Relaxed structures from a DFT study of AlH2(acac) adsorbed on Mo(110)

They can include metastable forms and reference structures, such as a clean host or a free molecule. Learned potentials proposed many of the starting structures, and made any amorphous part.

A slab (AlC5H9Mo64O2), relaxed in rev-vdW-DF2 with the first 32 atoms held:
81
Lattice="10.9074 0 0 -3.6358 10.2836 0 0 0 25" pbc="T T F"
Mo 0 0 6
Mo 2.727 0 6
Mo 5.454 0 6
Mo 8.181 0 6
Mo -0.909 2.571 6
Mo 1.818 2.571 6
Mo 4.545 2.571 6
Mo 7.272 2.571 6
Mo -1.818 5.142 6
Mo 0.909 5.142 6
Mo 3.636 5.142 6
Mo 6.363 5.142 6
Mo -2.727 7.713 6
Mo 0 7.713 6
Mo 2.727 7.713 6
Mo 5.454 7.713 6
Mo 0.909 1.285 8.226
Mo 3.636 1.285 8.226
Mo 6.363 1.285 8.226
Mo 9.089 1.285 8.226
Mo 0 3.856 8.226
Mo 2.727 3.856 8.226
Mo 5.454 3.856 8.226
Mo 8.181 3.856 8.226
Mo -0.909 6.427 8.226
Mo 1.818 6.427 8.226
Mo 4.545 6.427 8.226
Mo 7.272 6.427 8.226
Mo -1.818 8.998 8.226
Mo 0.909 8.998 8.226
Mo 3.636 8.998 8.226
Mo 6.363 8.998 8.226
Mo 6.377 5.167 10.434
Mo 2.729 7.715 10.447
Mo 7.249 10.272 10.45
Mo 5.444 0.01 10.463
Mo 8.156 0.022 10.471
Mo -0.9 2.57 10.461
Mo 1.832 2.565 10.47
Mo 4.542 2.568 10.476
Mo 7.281 2.583 10.45
Mo -1.807 5.135 10.467
Mo 0.925 5.122 10.463
Mo 3.65 5.142 10.461
Mo -2.722 7.712 10.471
Mo 0.003 7.703 10.458
Mo 5.438 7.719 10.463
Mo -0.929 10.269 10.453
Mo 3.627 1.169 12.632
Mo 0.86 1.274 12.647
Mo 9.04 1.324 12.598
Mo 0.014 3.83 12.624
Mo 5.447 3.884 12.615
Mo 8.2 3.864 12.586
Mo -0.905 6.42 12.611
Mo 1.833 6.426 12.59
Mo 7.296 6.428 12.576
Mo 4.54 6.483 12.596
Mo -1.81 8.948 12.615
Mo 0.918 8.934 12.572
Mo 3.621 9.009 12.595
Mo 6.342 9.035 12.612
Mo 2.702 3.906 12.712
Mo 6.313 1.334 12.755
H -3.088 9.9 13.731
C 4.577 3.982 14.73
O 3.803 1.133 14.762
C 5.177 1.456 14.791
O 3.174 3.74 14.776
Al 2.269 2.137 14.943
C 5.506 2.871 14.853
H 4.347 6.115 15.097
H 6.452 3.112 15.345
C 4.882 5.236 15.521
H 5.958 5.455 15.537
H 2.087 9.758 15.476
C 5.925 0.526 15.726
H 7.012 0.692 15.679
H 1.551 1.971 16.349
H 4.514 5.128 16.558
H 5.59 0.709 16.765

A slab (AlC5H9Mo64O2), relaxed in rev-vdW-DF2 with the first 32 atoms held:
81
Lattice="10.9074 0 0 -3.6358 10.2836 0 0 0 25" pbc="T T F"
Mo 0 0 6
Mo 2.727 0 6
Mo 5.454 0 6
Mo 8.181 0 6
Mo -0.909 2.571 6
Mo 1.818 2.571 6
Mo 4.545 2.571 6
Mo 7.272 2.571 6
Mo -1.818 5.142 6
Mo 0.909 5.142 6
Mo 3.636 5.142 6
Mo 6.363 5.142 6
Mo -2.727 7.713 6
Mo 0 7.713 6
Mo 2.727 7.713 6
Mo 5.454 7.713 6
Mo 0.909 1.285 8.226
Mo 3.636 1.285 8.226
Mo 6.363 1.285 8.226
Mo 9.089 1.285 8.226
Mo 0 3.856 8.226
Mo 2.727 3.856 8.226
Mo 5.454 3.856 8.226
Mo 8.181 3.856 8.226
Mo -0.909 6.427 8.226
Mo 1.818 6.427 8.226
Mo 4.545 6.427 8.226
Mo 7.272 6.427 8.226
Mo -1.818 8.998 8.226
Mo 0.909 8.998 8.226
Mo 3.636 8.998 8.226
Mo 6.363 8.998 8.226
Mo 0.025 0.004 10.448
Mo 1.826 2.573 10.446
Mo 5.459 7.691 10.444
Mo 5.46 0.002 10.473
Mo 8.177 0.006 10.456
Mo 4.543 2.57 10.471
Mo 7.266 2.566 10.467
Mo 9.994 2.571 10.454
Mo 3.632 5.138 10.451
Mo 6.369 5.139 10.464
Mo 9.065 5.138 10.461
Mo 0.893 5.15 10.471
Mo -2.714 7.699 10.493
Mo -0.002 7.734 10.458
Mo 2.728 7.714 10.454
Mo -0.901 10.278 10.466
Mo 0.917 1.286 12.602
Mo 3.625 1.304 12.593
Mo 6.367 1.281 12.608
Mo 9.059 1.293 12.596
Mo 0.051 3.821 12.566
Mo 2.746 3.838 12.621
Mo 8.201 3.839 12.626
Mo 5.427 3.853 12.586
Mo 1.87 6.386 12.578
Mo 4.535 6.43 12.595
Mo 0.939 8.987 12.631
Mo 3.644 9.002 12.59
Mo 6.349 9.006 12.595
Mo -0.865 6.387 12.723
Mo 7.218 6.449 12.718
Mo -1.796 8.982 12.701
H 10.341 0.35 13.699
H 7.935 3.637 14.743
C 8.719 5.742 14.762
C -0.742 7.856 14.771
H 0.929 9.341 14.776
O 7.513 6.422 14.873
O -1.807 8.742 14.875
C -0.942 6.438 14.961
Al 7.31 8.257 14.978
C 8.613 4.343 15.312
C 0.525 8.447 15.335
H -1.315 3.865 15.43
H -0.127 5.879 15.425
H 1.325 7.703 15.437
H 8.104 4.39 16.291
H 0.3 8.884 16.325
H 6.717 8.674 16.392

A slab (AlC5H9Mo64O2), relaxed in rev-vdW-DF2 with the first 32 atoms held:
81
Lattice="10.9074 0 0 -3.6358 10.2836 0 0 0 25" pbc="T T F"
Mo 0 0 6
Mo 2.727 0 6
Mo 5.454 0 6
Mo 8.181 0 6
Mo -0.909 2.571 6
Mo 1.818 2.571 6
Mo 4.545 2.571 6
Mo 7.272 2.571 6
Mo -1.818 5.142 6
Mo 0.909 5.142 6
Mo 3.636 5.142 6
Mo 6.363 5.142 6
Mo -2.727 7.713 6
Mo 0 7.713 6
Mo 2.727 7.713 6
Mo 5.454 7.713 6
Mo 0.909 1.285 8.226
Mo 3.636 1.285 8.226
Mo 6.363 1.285 8.226
Mo 9.089 1.285 8.226
Mo 0 3.856 8.226
Mo 2.727 3.856 8.226
Mo 5.454 3.856 8.226
Mo 8.181 3.856 8.226
Mo -0.909 6.427 8.226
Mo 1.818 6.427 8.226
Mo 4.545 6.427 8.226
Mo 7.272 6.427 8.226
Mo -1.818 8.998 8.226
Mo 0.909 8.998 8.226
Mo 3.636 8.998 8.226
Mo 6.363 8.998 8.226
Mo 0.02 0.035 10.448
Mo 3.625 5.103 10.44
Mo 8.194 0 10.465
Mo 1.811 2.57 10.473
Mo 4.54 2.554 10.453
Mo 7.265 2.577 10.476
Mo 9.98 2.584 10.466
Mo 0.899 5.142 10.453
Mo 6.357 5.147 10.467
Mo 9.064 5.15 10.467
Mo -2.733 7.73 10.457
Mo 0 7.711 10.452
Mo 2.733 7.71 10.458
Mo 5.453 7.718 10.466
Mo -0.894 10.279 10.471
Mo 1.846 10.272 10.478
Mo 4.421 6.381 12.545
Mo 0.915 1.302 12.585
Mo 3.656 1.263 12.584
Mo 6.393 1.265 12.614
Mo 9.078 1.332 12.598
Mo 2.707 3.835 12.612
Mo -0.021 3.877 12.583
Mo -0.898 6.45 12.593
Mo 1.748 6.443 12.582
Mo -1.779 9.016 12.597
Mo 0.925 8.984 12.625
Mo 6.403 9.057 12.614
Mo 5.447 3.838 12.675
Mo 8.189 3.889 12.671
Mo 7.328 6.421 12.706
Mo 3.63 9.011 12.758
H 6.612 8.952 14.505
Al 5.508 7.609 14.591
H 4.031 8.665 14.594
O 4.321 6.203 14.729
H 2.394 4.213 14.762
C 4.528 4.82 14.753
C 7.07 5.054 14.76
O 6.971 6.459 14.841
C 5.836 4.28 14.912
H 8.504 3.507 15.349
H 5.923 3.328 15.442
C 3.349 4.112 15.359
H 3.55 3.048 15.531
H -1.788 5.181 15.457
C 8.233 4.55 15.597
H 3.076 4.6 16.312
H 7.944 4.568 16.665

A slab (AlC5H9Mo64O2), relaxed in rev-vdW-DF2 with the first 32 atoms held:
81
Lattice="10.9074 0 0 -3.6358 10.2836 0 0 0 25" pbc="T T F"
Mo 0 0 6
Mo 2.727 0 6
Mo 5.454 0 6
Mo 8.181 0 6
Mo -0.909 2.571 6
Mo 1.818 2.571 6
Mo 4.545 2.571 6
Mo 7.272 2.571 6
Mo -1.818 5.142 6
Mo 0.909 5.142 6
Mo 3.636 5.142 6
Mo 6.363 5.142 6
Mo -2.727 7.713 6
Mo 0 7.713 6
Mo 2.727 7.713 6
Mo 5.454 7.713 6
Mo 0.909 1.285 8.226
Mo 3.636 1.285 8.226
Mo 6.363 1.285 8.226
Mo 9.089 1.285 8.226
Mo 0 3.856 8.226
Mo 2.727 3.856 8.226
Mo 5.454 3.856 8.226
Mo 8.181 3.856 8.226
Mo -0.909 6.427 8.226
Mo 1.818 6.427 8.226
Mo 4.545 6.427 8.226
Mo 7.272 6.427 8.226
Mo -1.818 8.998 8.226
Mo 0.909 8.998 8.226
Mo 3.636 8.998 8.226
Mo 6.363 8.998 8.226
Mo 3.647 5.127 10.448
Mo 2.729 0.003 10.451
Mo 8.167 0.001 10.477
Mo 10.9 0.002 10.46
Mo -0.916 2.594 10.465
Mo 1.817 2.575 10.454
Mo 4.559 2.564 10.453
Mo 7.27 2.569 10.469
Mo -1.8 5.146 10.456
Mo 0.912 5.139 10.462
Mo 6.379 5.123 10.467
Mo -0.001 7.719 10.476
Mo 2.719 7.69 10.456
Mo 5.448 7.714 10.473
Mo 8.18 7.709 10.457
Mo 1.823 10.266 10.471
Mo 0.958 1.249 12.573
Mo 3.606 1.281 12.586
Mo 6.294 1.304 12.637
Mo 9.161 1.273 12.621
Mo 0.013 3.873 12.631
Mo 2.74 3.861 12.557
Mo 1.84 6.42 12.608
Mo 4.602 6.414 12.585
Mo 7.328 6.434 12.595
Mo -0.912 6.451 12.595
Mo -1.82 8.991 12.63
Mo 0.864 9.012 12.614
Mo 6.406 8.963 12.625
Mo 5.454 3.869 12.675
Mo 8.192 3.865 12.729
Mo 3.655 9.024 12.758
H 4.951 8.019 13.732
H 2.176 8.092 13.71
H 4.628 4.178 14.529
C 6.622 3.069 14.678
H 0.441 3.321 14.695
Al 7.696 0.334 14.803
O 9.161 1.474 14.79
O 6.435 1.672 14.811
C 9.162 2.883 14.764
C 7.946 3.61 14.955
C -0.481 3.454 15.343
C 5.465 3.846 15.252
H 8.003 4.562 15.486
H -0.588 4.516 15.593
H 5.791 4.776 15.736
H 4.912 3.208 15.957
H -0.196 2.886 16.246

A slab (AlC5H9Mo64O2), relaxed in rev-vdW-DF2 with the first 32 atoms held:
81
Lattice="10.9074 0 0 -3.6358 10.2836 0 0 0 25" pbc="T T F"
Mo 0 0 6
Mo 2.727 0 6
Mo 5.454 0 6
Mo 8.181 0 6
Mo -0.909 2.571 6
Mo 1.818 2.571 6
Mo 4.545 2.571 6
Mo 7.272 2.571 6
Mo -1.818 5.142 6
Mo 0.909 5.142 6
Mo 3.636 5.142 6
Mo 6.363 5.142 6
Mo -2.727 7.713 6
Mo 0 7.713 6
Mo 2.727 7.713 6
Mo 5.454 7.713 6
Mo 0.909 1.285 8.226
Mo 3.636 1.285 8.226
Mo 6.363 1.285 8.226
Mo 9.089 1.285 8.226
Mo 0 3.856 8.226
Mo 2.727 3.856 8.226
Mo 5.454 3.856 8.226
Mo 8.181 3.856 8.226
Mo -0.909 6.427 8.226
Mo 1.818 6.427 8.226
Mo 4.545 6.427 8.226
Mo 7.272 6.427 8.226
Mo -1.818 8.998 8.226
Mo 0.909 8.998 8.226
Mo 3.636 8.998 8.226
Mo 6.363 8.998 8.226
Mo 1.834 2.596 10.431
Mo -1.822 5.157 10.448
Mo 2.7 7.692 10.431
Mo 5.436 7.694 10.45
Mo 0 0.011 10.465
Mo 2.724 0.009 10.46
Mo 5.449 0.004 10.465
Mo -0.898 2.579 10.464
Mo 4.561 2.561 10.476
Mo 7.279 2.559 10.472
Mo 0.892 5.146 10.467
Mo 3.644 5.138 10.471
Mo 6.367 5.142 10.451
Mo -0.015 7.724 10.458
Mo 8.164 7.733 10.484
Mo 4.561 10.282 10.47
Mo 0.981 1.318 12.609
Mo 3.655 1.296 12.624
Mo 0.005 3.892 12.591
Mo 2.746 3.871 12.581
Mo 5.446 3.856 12.615
Mo 8.141 3.911 12.599
Mo -0.926 6.423 12.609
Mo 1.78 6.444 12.598
Mo 4.569 6.39 12.604
Mo 7.263 6.406 12.62
Mo 3.549 8.93 12.59
Mo 0.852 9.042 12.611
Mo 6.38 1.268 12.713
Mo 9.12 1.327 12.697
Mo -1.812 8.948 12.66
Mo 6.362 8.986 12.722
H 7.814 2.297 13.742
H 3.26 7.32 13.702
O -0.309 1.603 14.3
C -3.173 9.571 14.567
Al 4.488 10.026 14.64
C 0.699 0.747 14.717
H -2.229 8.99 14.795
H 7.444 6.914 15.108
C 6.55 8.91 15.104
H 5.712 6.964 15.589
C 6.669 7.503 15.641
H 1.723 2.316 15.778
C 1.493 1.247 15.891
O 5.676 9.686 15.883
H 2.437 0.692 15.984
H 6.972 7.553 16.705
H 0.911 1.105 16.82

A slab (AlC5H9Mo64O2), relaxed in rev-vdW-DF2 with the first 32 atoms held:
81
Lattice="10.9074 0 0 -3.6358 10.2836 0 0 0 25" pbc="T T F"
Mo 0 0 6
Mo 2.727 0 6
Mo 5.454 0 6
Mo 8.181 0 6
Mo -0.909 2.571 6
Mo 1.818 2.571 6
Mo 4.545 2.571 6
Mo 7.272 2.571 6
Mo -1.818 5.142 6
Mo 0.909 5.142 6
Mo 3.636 5.142 6
Mo 6.363 5.142 6
Mo -2.727 7.713 6
Mo 0 7.713 6
Mo 2.727 7.713 6
Mo 5.454 7.713 6
Mo 0.909 1.285 8.226
Mo 3.636 1.285 8.226
Mo 6.363 1.285 8.226
Mo 9.089 1.285 8.226
Mo 0 3.856 8.226
Mo 2.727 3.856 8.226
Mo 5.454 3.856 8.226
Mo 8.181 3.856 8.226
Mo -0.909 6.427 8.226
Mo 1.818 6.427 8.226
Mo 4.545 6.427 8.226
Mo 7.272 6.427 8.226
Mo -1.818 8.998 8.226
Mo 0.909 8.998 8.226
Mo 3.636 8.998 8.226
Mo 6.363 8.998 8.226
Mo -0.903 2.567 10.442
Mo 7.286 2.598 10.434
Mo 0.917 5.15 10.45
Mo 6.388 5.156 10.436
Mo 7.254 10.262 10.421
Mo 5.434 0.002 10.505
Mo 8.166 0.002 10.457
Mo 1.822 2.584 10.451
Mo 4.557 2.566 10.51
Mo -1.802 5.143 10.472
Mo 3.664 5.14 10.467
Mo -2.722 7.706 10.473
Mo 0.007 7.702 10.451
Mo 2.718 7.716 10.468
Mo 5.443 7.714 10.463
Mo -0.917 10.272 10.47
Mo 0.854 1.228 12.636
Mo 3.562 1.266 12.647
Mo 9.07 1.28 12.595
Mo 0.028 3.852 12.646
Mo 2.674 3.858 12.62
Mo 8.221 3.861 12.582
Mo -0.88 6.43 12.606
Mo 1.81 6.439 12.604
Mo 4.541 6.423 12.607
Mo 7.25 6.402 12.586
Mo -1.843 8.947 12.579
Mo 3.678 8.956 12.622
Mo 6.346 8.982 12.59
Mo 6.496 1.315 12.692
Mo 5.452 3.836 12.714
Mo 0.957 9.017 12.68
O 4.463 0.231 14.254
H 1.306 0.893 14.39
O 3.264 2.7 14.379
C 5.642 0.863 14.696
C 5.654 2.325 14.746
C 4.548 3.301 14.689
Al 1.401 2.651 14.834
H 6.501 2.696 15.331
H 2.898 9.325 15.438
H 3.687 5.048 15.622
C 6.374 0.085 15.76
C 4.439 4.273 15.84
H 7.353 0.534 15.973
H 5.404 4.776 15.999
H 1.214 2.874 16.396
H 5.779 0.065 16.692
H 4.154 3.752 16.773
